Relaxed structures from a DFT study of the reaction Si-C + H2 → Si-H + H-C of one molecule with one Si-C bond in hydrogenated amorphous silicon carbonitride (SiCN:H) with 39% H (modelled as Si36N22C28H54)

They can include metastable forms, forms that only their symmetry keeps from distorting, and reference structures, such as a clean host or a free molecule. Many lattices were held, and may come from another functional. Learned potentials proposed many of the starting structures, and made any amorphous part.

A cell of the film with the gas or its products, at a minimum along the reaction's path (28 C, 56 H, 22 N and 36 Si atoms), relaxed in r2SCAN+rVV10:
142
Lattice="11.2505 -0.0813 -0.3651 -0.0861 11.3931 0.3412 -0.3669 0.3356 11.7494" pbc="T T T"
Si 7.02 0.352 -0.102
C 9.487 3.834 0.048
H 9.194 2.776 0.057
Si 10.963 7.995 0.098
H 3.538 0.764 0.195
H 5.988 1.353 0.285
H 0.154 5.839 0.271
Si 4.008 6.277 0.316
Si 2.525 8.635 0.328
Si 5.425 8.953 0.348
H 9.262 9.56 0.42
N 9.469 8.599 0.667
N 0.992 9.226 0.84
Si 8.151 7.47 0.906
N 2.617 7.057 1.008
H 9.59 4.163 1.083
N -0.017 6.437 1.08
N 3.915 9.38 1.141
H 6.035 5.137 1.253
C 6.609 8.306 1.622
C 5.176 5.66 1.69
H 8.837 11.123 1.677
C 7.758 11.265 1.819
H 9.658 6.175 2.019
Si 1.349 6.654 2.116
H 7.751 0.735 2.152
H 4.597 4.91 2.248
N 8.727 6.528 2.26
Si 0.926 9.509 2.533
Si 7.101 9.758 2.741
Si 5.741 7.057 2.827
H 9.324 9.31 2.772
H -0.067 10.577 2.757
Si 3.943 9.276 2.916
H 11.006 4.55 2.98
N 0.544 7.919 3.091
H 2.021 1.077 3.237
N 2.139 5.641 3.24
H 4.175 2.942 3.351
N 2.403 9.889 3.364
H 5.281 11.32 3.361
H 9.694 1.006 3.528
C 5.435 10.246 3.544
H 9.392 4.153 3.554
H 1.781 4.771 3.631
N 4.217 7.632 3.569
C 8.637 9.182 3.628
C 10.455 4.151 3.833
Si 8.591 7.316 3.831
H 10.751 3.109 3.968
N 6.909 6.943 4.134
C 1.873 0.87 4.302
H 5.31 2.006 4.353
C 4.451 2.689 4.383
Si 3.07 6.573 4.407
C 9.36 0.601 4.489
H 8.302 0.863 4.621
H 0.871 1.235 4.554
H 6.081 4.86 4.56
H 5.466 10.114 4.636
Si 0.327 7.95 4.803
Si 9.534 10.14 4.924
Si 1.807 10.463 4.906
H 6.526 6.905 5.073
C 10.03 6.939 5.093
H 9.917 1.112 5.285
Si 3.002 1.944 5.267
Si 4.989 4.23 5.314
C 0.097 9.784 5.3
Si 10.532 5.157 5.404
N 1.917 7.456 5.372
N 1.924 3.253 5.512
N 3.663 5.378 5.538
H 1.004 2.909 5.773
H 8.292 4.497 6.099
Si 2.331 4.606 6.461
H 7.919 9.24 6.543
C 9.29 4.438 6.559
C 9.001 9.455 6.591
C 2.443 9.971 6.589
H 6.424 2.92 6.748
H 9.511 3.376 6.745
N 0.768 5.246 6.69
H 5.039 10.686 6.701
N 3.558 1.334 6.833
Si 9.903 7.806 6.82
C 5.601 3.619 6.981
H 6.794 6.003 7.048
Si 2.13 8.071 6.967
Si 0.638 9.973 7.12
H 0.692 5.941 7.438
Si 3.738 10.98 7.38
H 8.932 0.546 7.553
H 4.272 7.442 7.613
Si 4.232 2.659 7.822
C 0.439 8.208 7.782
H 6.398 8.348 7.932
Si 6.367 4.968 8.047
C 3.039 4.121 8.114
N 9.036 6.997 8.13
Si 9.321 10.535 8.078
Si 9.262 5.253 8.228
C 3.33 7.407 8.183
H 6.414 11.143 8.422
H 2.156 3.775 8.678
C -0.056 10.658 8.717
H 10.551 4.965 8.932
N 6.053 8.556 8.87
H 6.05 1.737 9.002
Si 3.61 5.671 9.047
N 3.822 10.432 9.026
H 8.007 3.398 9.082
C 7.833 4.485 9.102
H 0.269 11.615 9.14
N 5.347 5.793 9.178
C 4.994 1.832 9.284
Si 3.518 8.73 9.534
Si 0.463 8.945 9.499
C 8.438 9.76 9.524
Si 6.626 10.109 9.466
Si 8.872 7.907 9.648
Si 5.941 7.226 9.997
H 4.968 2.533 10.13
N 10.541 8.115 10.159
N 1.985 8.92 10.347
Si 4.248 11.594 10.258
H 2.474 1.668 10.418
H 8.95 10.242 10.362
H 7.623 1.374 10.742
C 3.001 5.38 10.804
C 2.871 0.785 10.94
Si 7.75 5.054 10.88
H 1.903 5.366 10.853
C 7.649 6.969 10.871
H 10.23 0.941 11.047
H 3.334 4.35 11.004
C 4.53 7.922 10.972
C 5.731 10.695 11.05
H 10.729 0.395 11.16
H 10.095 4.229 11.305
H 1.962 11.47 11.381
H 6.501 4.548 11.511

A cell of the film after the reaction (28 C, 56 H, 22 N and 36 Si atoms), relaxed in r2SCAN+rVV10:
142
Lattice="11.2505 -0.0813 -0.3651 -0.0861 11.3931 0.3412 -0.3669 0.3356 11.7494" pbc="T T T"
Si 7.032 0.339 -0.073
H 9.185 2.766 0.058
C 9.485 3.822 0.08
Si 10.974 7.88 0.206
H 3.553 0.728 0.279
H 6.007 1.344 0.322
H 0.168 5.732 0.438
Si 4.045 6.243 0.405
Si 2.555 8.558 0.431
Si 5.44 8.929 0.412
H 9.305 9.486 0.363
N 9.486 8.553 0.718
N 1.005 9.134 0.898
Si 8.15 7.448 0.966
H 9.59 4.121 1.123
N 2.657 6.996 1.132
N 0.013 6.349 1.235
N 3.932 9.344 1.215
H 6.072 5.118 1.392
C 6.613 8.286 1.687
H 8.85 11.084 1.679
C 5.199 5.644 1.796
C 7.777 11.247 1.832
H 9.654 6.133 2.085
H 7.787 0.723 2.155
Si 1.387 6.616 2.241
N 8.73 6.507 2.321
H 4.608 4.904 2.355
Si 0.938 9.491 2.575
H 9.32 9.273 2.738
Si 7.112 9.754 2.766
H -0.055 10.566 2.754
Si 5.744 7.059 2.922
Si 3.959 9.282 2.988
H 11.053 4.555 3.066
N 0.574 7.91 3.168
H 2.027 1.139 3.285
H 9.638 0.966 3.362
H 4.151 2.985 3.43
N 2.159 5.646 3.403
N 2.414 9.909 3.404
H 5.304 11.332 3.394
H 9.419 4.216 3.623
C 8.655 9.167 3.611
C 5.458 10.259 3.591
N 4.225 7.649 3.678
H 1.827 4.767 3.797
C 10.478 4.191 3.918
Si 8.605 7.322 3.884
H 10.738 3.142 4.077
N 6.927 6.961 4.215
C 9.274 0.61 4.33
C 1.866 0.913 4.345
H 8.195 0.806 4.377
H 5.296 2.048 4.421
C 4.433 2.728 4.459
Si 3.072 6.614 4.548
H 0.858 1.273 4.588
H 6.062 4.896 4.654
H 5.504 10.143 4.683
Si 0.331 7.986 4.869
Si 9.52 10.164 4.874
Si 1.805 10.501 4.928
H 9.737 1.228 5.102
H 6.563 6.895 5.16
C 10.044 6.986 5.172
Si 2.987 1.974 5.34
C 0.085 9.816 5.297
Si 4.975 4.257 5.405
Si 10.541 5.207 5.484
N 1.901 7.509 5.497
N 1.917 3.292 5.593
N 3.665 5.415 5.673
H 0.989 2.952 5.837
H 8.289 4.539 6.128
H 7.836 9.217 6.4
C 8.896 9.496 6.523
H 10.806 0.909 6.615
C 9.278 4.476 6.603
Si 2.325 4.63 6.567
C 2.397 10.053 6.642
H 6.412 2.919 6.817
H 9.496 3.413 6.792
N 0.763 5.282 6.797
H 5.014 10.686 6.79
N 3.545 1.356 6.904
Si 9.863 7.911 6.875
C 5.594 3.622 7.057
H 6.78 6.009 7.09
Si 2.075 8.19 7.078
Si 0.561 10.159 7.091
H 8.323 0.525 7.395
Si 3.713 11.001 7.458
H 0.662 5.868 7.626
H 4.199 7.434 7.626
C 10.858 11.424 7.598
Si 4.224 2.666 7.901
C 0.363 8.493 7.919
Si 9.101 10.713 7.903
H 6.403 8.348 7.993
Si 6.359 4.98 8.098
C 3.03 4.123 8.207
N 9.023 7.046 8.157
C 3.288 7.427 8.248
Si 9.247 5.301 8.261
H 0.211 0.455 8.519
H 6.372 11.116 8.504
H 2.155 3.771 8.781
N 6.093 8.554 8.943
H 10.541 5.017 8.959
H 6.039 1.724 9.062
H 8.026 3.431 9.111
C 7.835 4.515 9.145
Si 3.603 5.684 9.12
N 3.778 10.414 9.101
N 5.339 5.81 9.22
C 4.985 1.814 9.351
C 8.538 9.82 9.496
Si 6.671 10.1 9.533
Si 3.536 8.699 9.617
Si 8.901 7.917 9.699
Si 0.471 8.872 9.746
H 0.105 10.28 9.977
Si 5.956 7.22 10.059
H 4.962 2.506 10.204
N 10.545 7.899 10.277
H 9.075 10.334 10.303
Si 4.25 11.566 10.324
H 2.471 1.615 10.504
N 2.037 8.764 10.466
H 7.628 1.355 10.757
Si 7.758 5.069 10.923
C 3.026 5.364 10.884
C 7.654 6.983 10.917
C 2.884 0.74 11.028
H 1.93 5.34 10.956
C 4.56 7.894 11.047
H 3.373 4.333 11.054
C 5.748 10.668 11.106
H 10.093 4.221 11.336
H 1.986 11.413 11.475
H 6.503 4.579 11.557

A cell of the film with the gas or its products, at a minimum along the reaction's path (28 C, 56 H, 22 N and 36 Si atoms), relaxed in r2SCAN+rVV10:
142
Lattice="11.5693 0.2679 -0.4327 0.2692 11.4984 0.0281 -0.4302 0.0328 11.6362" pbc="T T T"
H 5.531 7.954 -0.116
C 7.857 11.144 0.107
Si 8.801 1.058 0.308
H 8.256 3.472 0.276
C 5.36 6.971 0.338
N 4.944 3.058 0.388
H 0.382 3.53 0.561
H 0.469 5.431 0.591
H 11.401 8.527 0.712
H 3.546 9.81 0.699
C 0.169 2.486 0.773
Si 3.397 3.746 0.942
C 7.999 2.667 0.984
H 11.003 2.776 1.142
H 6.117 6.824 1.115
Si 3.656 6.858 1.076
C 0.715 8.91 1.121
H 4.767 10.89 1.071
C 5.034 0.325 1.233
Si 1.75 1.577 1.185
H 8.547 7.714 1.229
Si 0.333 10.74 1.189
C 10.153 0.362 1.548
Si 6.259 3.149 1.553
H 8.991 8.113 1.677
Si 6.962 11.093 1.809
N 1.769 11.487 1.839
H 10.696 1.256 1.887
H 8.566 2.919 1.899
H 6.414 4.58 1.935
C 3.343 5.264 1.96
C 2.887 2.473 2.268
H 4.043 8.981 2.306
H 11.545 6.923 2.412
C 3.447 8.079 2.493
Si 4.294 1.311 2.602
H 4.26 5.114 2.558
Si 1.634 8.496 2.706
N 6.259 9.842 2.843
N 7.772 0.428 2.959
N 5.702 2.277 2.973
H 6.847 9.048 3.1
Si 9.668 11.327 3.223
H 9.619 9.839 3.297
Si 2.097 5.528 3.427
C 0.889 6.941 3.376
Si 2.098 11.378 3.518
H 5.61 6.799 3.664
N 1.439 9.823 3.817
C 3.632 0.133 3.907
Si 2.068 2.703 3.905
N 1.12 4.154 3.907
Si 6.856 1.488 3.993
Si 4.277 7.365 4.04
N 1.02 1.307 4.135
Si 5.324 10.425 4.241
H 7.301 3.664 4.269
H 0.612 7.07 4.431
N 3.317 5.959 4.649
N 7.707 2.811 4.655
H 10.745 5.762 4.678
H 1.147 9.541 4.739
N 10.253 0.272 4.762
Si 11.357 1.625 4.899
N 10.48 3.128 4.913
H 5.427 4.456 4.974
C 5.893 0.424 5.163
Si -0.039 4.257 5.244
C 4.728 8.845 5.17
H 9.526 8.687 5.251
C 3.208 2.816 5.441
Si 4.144 1.107 5.466
Si 4.044 4.577 5.501
H 8.558 5.632 5.541
Si 8.939 3.173 5.79
H 3.85 9.143 5.763
H 5.493 8.506 5.887
H 8.329 9.801 5.933
H 6.495 0.262 6.064
C 9.322 9.363 6.089
H 1.519 10.18 6.23
Si 10.644 10.673 6.229
H 0.782 8.559 6.318
C 8.643 4.921 6.37
N 0.92 4.25 6.69
N 0.72 1.487 6.799
H 1.474 5.099 6.822
C 0.781 9.565 6.764
Si 1.888 2.818 6.874
H 7.699 4.949 6.93
N 3.798 0.33 6.955
H 9.438 5.273 7.037
H 9.29 8.76 7.003
H 4.493 10.902 7.015
N 8.512 2.141 7.176
N 4.051 4.982 7.18
H 7.548 2.478 7.317
H 4.159 5.957 7.444
C 10.618 11.544 7.918
H 5.483 2.945 7.976
H 7.165 11.05 7.964
H 2.876 8.69 8.312
Si 0.317 0.882 8.354
Si 8.796 0.966 8.421
Si 4.302 3.771 8.388
Si 1.655 9.547 8.413
Si 3.281 0.822 8.504
C 2.799 2.658 8.487
H 0.714 6.112 8.723
N 7.741 11.374 8.737
H 11.226 5.05 8.794
C 2.038 11.307 8.898
H 10.843 6.735 9.237
H 9.262 8.661 9.185
H 5.562 1.159 9.328
Si 10.894 10.397 9.442
N 0.172 2.21 9.531
C 0.082 5.742 9.536
H 4.631 4.444 9.661
N 0.607 8.928 9.681
C 4.656 0.746 9.779
H 6.647 9.318 9.866
C 9.393 9.41 9.981
H 5.154 11.186 10.005
Si 1.769 2.736 10.057
H 8.501 2.702 10.086
Si 7.763 10.277 10.12
C 8.981 1.715 10.178
Si 10.783 1.876 10.444
H 3.566 9.502 10.646
Si 1.895 11.308 10.728
H 9.655 8.846 10.882
N 1.988 4.115 11.121
Si 1.037 5.573 11.113
C 0.032 11.332 11.093
H 6.333 0.232 11.24
H 5.076 6.239 11.203
Si 1.356 8.562 11.242
C 2.297 1.42 11.262
C 2.745 9.769 11.321
Si 4.134 1.441 11.44
N 1.993 6.973 11.448

A cell of the film with the gas or its products, at a minimum along the reaction's path (28 C, 56 H, 22 N and 36 Si atoms), relaxed in r2SCAN+rVV10:
142
Lattice="11.5693 0.2679 -0.4327 0.2692 11.4984 0.0281 -0.4302 0.0328 11.6362" pbc="T T T"
Si 4.634 1.264 -0.108
H 5.552 7.977 -0.012
Si 8.773 0.945 0.115
H 8.408 10.115 0.064
H 8.126 3.29 0.247
N 4.985 2.915 0.483
C 5.394 6.999 0.455
H 0.406 3.484 0.596
H 0.517 5.368 0.635
H 11.355 8.483 0.665
C 0.204 2.436 0.799
H 3.498 9.784 0.754
C 7.945 2.456 0.945
Si 3.461 3.665 1.015
C 0.676 8.859 1.1
H 4.818 10.701 1.137
Si 1.774 1.516 1.217
H 11.046 2.714 1.176
Si 3.675 6.837 1.155
Si 0.294 10.689 1.183
H 6.139 6.882 1.251
C 5.396 11.603 1.364
C 10.062 0.282 1.489
H 7.667 9.736 1.564
Si 6.288 2.977 1.654
H 10.557 1.221 1.778
H 8.614 2.673 1.797
N 1.724 11.436 1.863
H 6.49 4.401 2.041
C 3.404 5.212 2.01
C 2.929 2.378 2.312
Si 6.873 10.735 2.284
H 11.523 6.849 2.387
H 3.996 8.964 2.407
H 4.304 5.099 2.64
C 3.4 8.059 2.573
Si 4.306 1.158 2.676
Si 1.572 8.461 2.705
N 5.717 2.113 3.072
N 7.741 0.234 3.176
Si 9.687 11.249 3.239
C 0.863 6.884 3.348
H 9.755 9.768 3.305
Si 2.097 5.489 3.42
N 6.042 9.694 3.366
H 6.461 8.78 3.504
Si 2.019 11.341 3.553
N 1.326 9.788 3.813
Si 2.066 2.659 3.918
N 1.131 4.114 3.864
H 5.531 6.907 3.921
C 3.801 11.59 4.042
N 0.984 1.296 4.14
Si 6.833 1.343 4.152
Si 4.14 7.389 4.197
H 0.585 7.002 4.405
H 10.779 5.778 4.613
Si 5.093 10.365 4.611
N 3.234 5.931 4.707
H 1.033 9.494 4.732
N 10.268 0.274 4.766
N 10.472 3.162 4.801
H 6.962 3.396 4.84
Si 11.333 1.653 4.903
N 7.672 2.654 4.851
H 5.367 4.449 4.938
H 8.446 5.656 5.135
Si -0.03 4.262 5.18
H 9.716 8.634 5.245
C 5.769 0.404 5.338
Si 4.051 1.14 5.53
C 3.167 2.831 5.476
Si 4.004 4.566 5.532
C 4.386 8.807 5.466
Si 8.986 3.285 5.745
H 8.441 9.773 5.658
H 3.443 9.031 5.974
C 9.394 9.353 6.006
C 8.569 5.077 6.056
H 5.077 8.431 6.237
H 1.585 10.167 6.225
Si 10.71 10.671 6.217
H 6.228 0.374 6.325
H 0.855 8.546 6.326
H 7.62 5.104 6.606
N 0.886 4.271 6.666
H 9.322 5.581 6.673
N 0.703 1.533 6.808
H 1.404 5.14 6.809
C 0.848 9.555 6.766
Si 1.867 2.853 6.909
H 9.205 8.791 6.922
N 3.695 0.34 7
H 4.38 10.908 7.057
N 4.084 4.968 7.205
N 9.085 2.58 7.333
H 7.75 11.204 7.278
H 4.151 5.944 7.474
H 9.686 3.208 7.88
C 10.701 11.555 7.889
H 5.504 2.92 7.999
N 7.849 11.616 8.205
Si 8.959 1.153 8.312
H 2.932 8.678 8.339
Si 0.38 0.874 8.354
Si 4.338 3.754 8.416
Si 1.71 9.534 8.425
C 2.812 2.667 8.524
Si 3.3 0.833 8.569
H 11.327 5 8.812
H 0.828 6.066 8.786
H 9.466 8.603 8.802
C 2.072 11.29 8.933
H 6.637 9.485 9.066
H 10.933 6.68 9.265
H 5.612 1.133 9.388
Si 7.786 10.371 9.423
Si 10.923 10.374 9.371
N 0.243 2.181 9.574
C 0.176 5.686 9.579
C 9.358 9.377 9.571
H 4.661 4.433 9.689
N 0.651 8.9 9.675
C 4.703 0.701 9.819
H 5.181 11.126 9.962
C 9.037 1.776 10.111
Si 1.837 2.695 10.12
H 8.601 2.786 10.071
Si 10.826 1.847 10.459
H 9.352 8.845 10.531
H 3.577 9.467 10.714
Si 1.892 11.26 10.753
C 7.628 11.015 11.141
C 0.013 11.284 11.089
N 2.055 4.056 11.199
Si 1.101 5.514 11.174
C 2.351 1.338 11.314
H 5.148 6.259 11.336
Si 1.36 8.514 11.253
C 2.734 9.727 11.365
H 6.579 11.125 11.401
N 2.027 6.934 11.505

A cell of the film after the reaction (28 C, 56 H, 22 N and 36 Si atoms), relaxed in r2SCAN+rVV10:
142
Lattice="11.5693 0.2679 -0.4327 0.2692 11.4984 0.0281 -0.4302 0.0328 11.6362" pbc="T T T"
Si 4.638 1.266 -0.115
H 5.567 8 0.003
Si 8.779 0.95 0.108
H 8.41 10.124 0.058
H 8.134 3.298 0.244
C 5.394 7.006 0.43
N 4.992 2.916 0.477
H 0.405 3.486 0.602
H 11.357 8.484 0.661
H 3.504 9.776 0.739
C 0.207 2.435 0.795
H 0.617 5.354 0.81
C 7.953 2.462 0.94
Si 3.47 3.665 1.011
Si 3.676 6.84 1.134
C 0.68 8.858 1.09
H 4.818 10.703 1.133
Si 1.78 1.518 1.211
H 11.049 2.706 1.172
H 6.139 6.844 1.218
Si 0.3 10.69 1.174
C 5.399 11.604 1.358
C 10.067 0.283 1.48
Si 6.295 2.979 1.647
H 7.67 9.735 1.556
H 10.565 1.22 1.769
H 8.621 2.677 1.794
N 1.728 11.438 1.856
H 6.494 4.403 2.036
C 3.413 5.217 2
C 2.936 2.379 2.307
Si 6.877 10.736 2.275
H 11.523 6.858 2.414
H 4.004 8.965 2.392
H 4.318 5.114 2.624
C 3.407 8.06 2.558
Si 4.312 1.16 2.67
Si 1.58 8.464 2.695
N 5.724 2.114 3.066
N 7.747 0.235 3.167
Si 9.693 11.253 3.231
H 9.764 9.772 3.296
Si 2.107 5.493 3.411
C 0.876 6.891 3.354
N 6.047 9.695 3.356
H 6.478 8.788 3.507
Si 2.024 11.344 3.546
N 1.333 9.791 3.804
Si 2.074 2.663 3.913
N 1.141 4.118 3.858
H 5.542 6.909 3.905
C 3.807 11.592 4.035
N 0.992 1.3 4.135
Si 6.841 1.344 4.147
Si 4.151 7.39 4.182
H 0.622 7.016 4.416
H 10.79 5.787 4.604
Si 5.099 10.367 4.604
N 3.248 5.931 4.697
H 1.043 9.494 4.722
N 10.274 0.281 4.758
N 7.681 2.654 4.846
N 10.483 3.172 4.798
H 6.972 3.397 4.828
Si 11.34 1.661 4.897
H 5.382 4.454 4.938
H 8.459 5.661 5.116
Si -0.019 4.272 5.175
H 9.721 8.666 5.2
C 5.776 0.404 5.333
Si 4.058 1.143 5.523
C 3.175 2.836 5.47
Si 4.015 4.569 5.524
C 4.392 8.807 5.454
Si 8.994 3.292 5.738
H 8.44 9.76 5.708
C 8.58 5.085 6.04
H 3.446 9.027 5.96
C 9.415 9.349 6
H 5.08 8.428 6.227
H 1.595 10.178 6.215
Si 10.719 10.678 6.209
H 6.231 0.372 6.321
H 0.863 8.557 6.314
H 7.631 5.117 6.591
N 0.905 4.292 6.66
H 9.334 5.589 6.656
N 0.708 1.545 6.804
H 1.453 5.149 6.761
C 0.858 9.566 6.755
Si 1.876 2.861 6.904
H 9.28 8.749 6.901
N 3.694 0.346 6.992
H 4.354 10.902 7.044
N 4.086 4.971 7.199
N 9.098 2.589 7.326
H 7.746 11.222 7.271
H 4.167 5.947 7.466
H 9.73 3.2 7.861
C 10.707 11.562 7.88
H 5.511 2.929 8.001
N 7.854 11.63 8.199
Si 0.386 0.88 8.348
Si 8.966 1.162 8.304
H 2.938 8.685 8.329
Si 4.342 3.761 8.413
Si 1.715 9.538 8.414
C 2.818 2.672 8.52
Si 3.304 0.837 8.562
H 0.475 5.452 8.821
H 9.458 8.608 8.799
C 2.076 11.294 8.925
H 6.638 9.5 9.054
H 11.02 6.829 9.313
H 5.616 1.136 9.383
H 10.773 5.068 9.416
Si 7.788 10.383 9.415
Si 10.925 10.378 9.36
N 0.249 2.185 9.569
C 9.358 9.387 9.564
H 4.663 4.444 9.685
N 0.651 8.9 9.659
C 4.707 0.704 9.812
C -0.042 5.592 9.776
H 5.186 11.128 9.954
C 9.044 1.782 10.104
Si 1.839 2.7 10.116
H 8.611 2.792 10.065
Si 10.832 1.849 10.452
H 9.348 8.859 10.527
H 3.576 9.462 10.697
Si 1.897 11.261 10.745
C 7.631 11.025 11.134
C 0.019 11.285 11.08
N 2.053 4.054 11.203
Si 1.079 5.498 11.248
Si 1.359 8.511 11.237
C 2.356 1.339 11.307
H 5.133 6.294 11.28
C 2.736 9.723 11.351
H 6.582 11.136 11.398
N 2.021 6.929 11.485

A cell of the film after the gas was taken out (28 C, 54 H, 22 N and 36 Si atoms), relaxed in r2SCAN+rVV10:
140
Lattice="11.5693 0.2679 -0.4327 0.2692 11.4984 0.0281 -0.4302 0.0328 11.6362" pbc="T T T"
H 5.524 7.953 -0.128
C 7.857 11.141 0.108
Si 8.801 1.057 0.308
H 8.255 3.471 0.275
C 5.36 6.973 0.334
N 4.944 3.057 0.388
H 0.382 3.53 0.561
H 0.469 5.431 0.59
H 11.401 8.528 0.715
H 3.546 9.81 0.699
C 0.169 2.486 0.773
Si 3.398 3.746 0.942
C 7.998 2.666 0.983
H 11.003 2.776 1.143
H 6.124 6.835 1.107
Si 3.658 6.859 1.076
C 0.715 8.91 1.122
H 4.767 10.889 1.072
C 5.035 0.325 1.233
Si 1.75 1.577 1.185
Si 0.334 10.74 1.19
C 10.153 0.362 1.548
Si 6.259 3.149 1.553
Si 6.962 11.093 1.81
N 1.769 11.488 1.839
H 10.695 1.256 1.887
H 8.566 2.918 1.898
H 6.414 4.58 1.934
C 3.344 5.264 1.96
C 2.887 2.473 2.268
H 4.044 8.982 2.307
H 11.545 6.925 2.414
C 3.448 8.08 2.493
Si 4.294 1.311 2.602
H 4.26 5.114 2.558
Si 1.635 8.496 2.706
N 6.259 9.843 2.845
N 7.772 0.428 2.959
N 5.702 2.277 2.973
H 6.847 9.05 3.107
Si 9.667 11.324 3.222
H 9.614 9.836 3.289
Si 2.097 5.528 3.427
C 0.891 6.941 3.376
Si 2.098 11.379 3.519
H 5.611 6.8 3.665
N 1.44 9.824 3.817
C 3.632 0.134 3.907
Si 2.068 2.703 3.905
N 1.121 4.154 3.907
Si 6.856 1.488 3.993
Si 4.277 7.365 4.041
N 1.02 1.308 4.135
Si 5.324 10.425 4.243
H 7.301 3.665 4.269
H 0.615 7.071 4.433
N 3.317 5.959 4.65
N 7.706 2.812 4.655
H 10.746 5.761 4.681
H 1.147 9.541 4.74
N 10.252 0.27 4.761
Si 11.356 1.624 4.899
N 10.48 3.127 4.913
H 5.427 4.456 4.976
C 5.893 0.425 5.164
Si -0.038 4.257 5.244
C 4.728 8.846 5.171
H 9.526 8.686 5.252
C 3.208 2.817 5.441
Si 4.144 1.108 5.466
Si 4.043 4.577 5.502
H 8.557 5.633 5.542
Si 8.939 3.174 5.789
H 3.85 9.143 5.764
H 5.492 8.507 5.888
H 8.329 9.8 5.933
H 6.495 0.263 6.065
C 9.322 9.362 6.089
H 1.519 10.18 6.231
Si 10.644 10.672 6.23
H 0.782 8.558 6.319
C 8.644 4.922 6.37
N 0.919 4.249 6.69
N 0.72 1.486 6.799
H 1.473 5.098 6.822
C 0.781 9.564 6.765
Si 1.888 2.817 6.874
H 7.701 4.949 6.931
N 3.797 0.33 6.955
H 9.441 5.274 7.035
H 9.289 8.759 7.003
H 4.493 10.902 7.015
N 8.513 2.142 7.177
N 4.051 4.982 7.181
H 7.549 2.48 7.318
H 4.159 5.956 7.445
C 10.618 11.544 7.918
H 5.482 2.945 7.974
H 7.166 11.05 7.963
H 2.875 8.688 8.312
Si 0.317 0.881 8.354
Si 8.796 0.967 8.42
Si 4.301 3.771 8.388
Si 1.655 9.546 8.413
Si 3.281 0.822 8.505
C 2.799 2.657 8.487
H 0.716 6.112 8.723
N 7.74 11.375 8.736
H 11.227 5.05 8.794
C 2.038 11.306 8.898
H 10.844 6.736 9.236
H 9.261 8.66 9.185
H 5.562 1.158 9.329
Si 10.894 10.396 9.443
N 0.172 2.209 9.532
C 0.084 5.742 9.536
H 4.632 4.442 9.66
N 0.607 8.928 9.681
C 4.656 0.746 9.779
H 6.644 9.321 9.861
C 9.392 9.41 9.981
H 5.154 11.185 10.005
Si 1.769 2.736 10.057
H 8.501 2.701 10.086
Si 7.761 10.277 10.118
C 8.981 1.714 10.178
Si 10.782 1.876 10.444
H 3.565 9.502 10.646
Si 1.895 11.308 10.728
H 9.653 8.846 10.882
N 1.988 4.114 11.121
Si 1.038 5.573 11.113
C 0.032 11.332 11.093
H 6.332 0.227 11.241
H 5.075 6.236 11.203
Si 1.356 8.561 11.242
C 2.297 1.42 11.262
C 2.745 9.77 11.321
Si 4.134 1.44 11.441
N 1.994 6.973 11.448
